Relaxed structures: Ag(001) on C-ended Ti3AlC(001) (antiperovskite structure)

The metal film is strained to fit the substrate, and the learned potential PET-MAD placed it. DFT then relaxed the substrate's upper half and the film's two nearest planes, with the rest of the film rigid.

The substrate's slab alone (10 Al, 10 C and 30 Ti atoms), relaxed in r2SCAN+rVV10:
50
Lattice="4.1604 8.3208 0 -8.3208 4.1604 0 0 0 25.7334" pbc="T T F"
Ti -2.081 2.08 5.5
Ti -6.241 6.24 5.5
Ti -2.081 6.24 5.5
Ti 2.08 6.24 5.5
Ti -2.081 10.401 5.5
Al 0 0 5.611
Al -4.16 4.16 5.611
Al 0 4.16 5.611
Al -4.16 8.321 5.611
Al 0 8.321 5.611
Ti -4.16 2.08 7.549
C -2.08 2.08 7.549
Ti 0 2.08 7.549
Ti -6.241 4.16 7.549
Ti -2.08 4.16 7.549
Ti 2.08 4.16 7.549
C -6.241 6.24 7.549
Ti -4.16 6.24 7.549
C -2.08 6.24 7.549
Ti 0 6.24 7.549
C 2.08 6.24 7.549
Ti -2.08 8.321 7.549
Ti 2.08 8.321 7.549
Ti -4.16 10.401 7.549
C -2.08 10.401 7.549
Al -0.001 0 9.636
Ti -2.08 2.08 9.614
Al -4.161 4.16 9.636
Al 0 4.16 9.636
Ti -6.241 6.24 9.614
Ti -2.08 6.24 9.614
Ti 2.08 6.24 9.614
Al -4.161 8.32 9.636
Al -0.001 8.32 9.636
Ti -2.081 10.401 9.614
Ti -4.161 2.08 11.552
Ti -0.001 2.08 11.552
Ti -6.241 4.16 11.551
Ti -2.081 4.16 11.551
Ti 2.079 4.16 11.551
Ti -4.161 6.24 11.552
Ti -0.001 6.24 11.552
Ti -2.081 8.32 11.551
Ti 2.08 8.32 11.551
Ti -4.161 10.401 11.552
C -2.081 2.08 11.861
C -6.241 6.24 11.861
C -2.081 6.24 11.861
C 2.08 6.24 11.861
C -2.081 10.401 11.861

The strained film alone (40 Ag atoms), relaxed in r2SCAN+rVV10:
40
Lattice="4.1604 8.3208 0 -8.3208 4.1604 0 0 0 25.7334" pbc="T T F"
Ag 1.134 3.002 14.232
Ag -1.778 3.418 14.232
Ag -4.69 3.834 14.232
Ag -7.602 4.25 14.232
Ag 1.55 5.915 14.232
Ag -1.362 6.331 14.232
Ag -4.274 6.747 14.232
Ag 1.966 8.827 14.232
Ag -0.946 9.243 14.232
Ag -3.858 9.659 14.232
Ag -0.529 1.755 16.175
Ag -3.441 2.171 16.175
Ag -0.113 4.667 16.175
Ag -3.025 5.083 16.175
Ag -5.937 5.499 16.175
Ag 3.215 7.163 16.175
Ag 0.303 7.579 16.175
Ag -2.609 7.996 16.175
Ag -5.521 8.412 16.175
Ag -2.193 10.908 16.175
Ag 1.138 3.005 18.166
Ag -1.775 3.421 18.166
Ag -4.687 3.837 18.166
Ag -7.599 4.253 18.166
Ag 1.554 5.917 18.166
Ag -1.358 6.333 18.166
Ag -4.271 6.749 18.166
Ag 1.97 8.83 18.166
Ag -0.942 9.246 18.166
Ag -3.855 9.662 18.166
Ag -0.526 1.757 20.204
Ag -3.439 2.173 20.204
Ag -0.11 4.669 20.204
Ag -3.023 5.085 20.204
Ag -5.935 5.501 20.204
Ag 3.218 7.166 20.204
Ag 0.306 7.582 20.204
Ag -2.607 7.998 20.204
Ag -5.519 8.414 20.204
Ag -2.191 10.91 20.204
